Relaxed surfaces of W2TiAu (P4/nmm)

Miller indices refer to the conventional cell with roughly a = 3.2 Å, c = 12.8 Å. A slab's termination, or an adsorbate's site, needn't be the most stable one. Unless it was free, the lattice is the bulk crystal's, which may come from another functional.

A (001) slab (2 Au, 2 Ti and 4 W atoms), relaxed in r2SCAN:
8
Lattice="3.2067 0 0 0 3.2067 0 0 0 25.515" pbc="T T F"
Au 2.405 2.405 7.287
Ti 0.802 0.802 8.849
W 2.405 2.405 10.433
W 0.802 0.802 11.946
W 2.405 2.405 13.569
W 0.802 0.802 15.082
Ti 2.405 2.405 16.666
Au 0.802 0.802 18.228
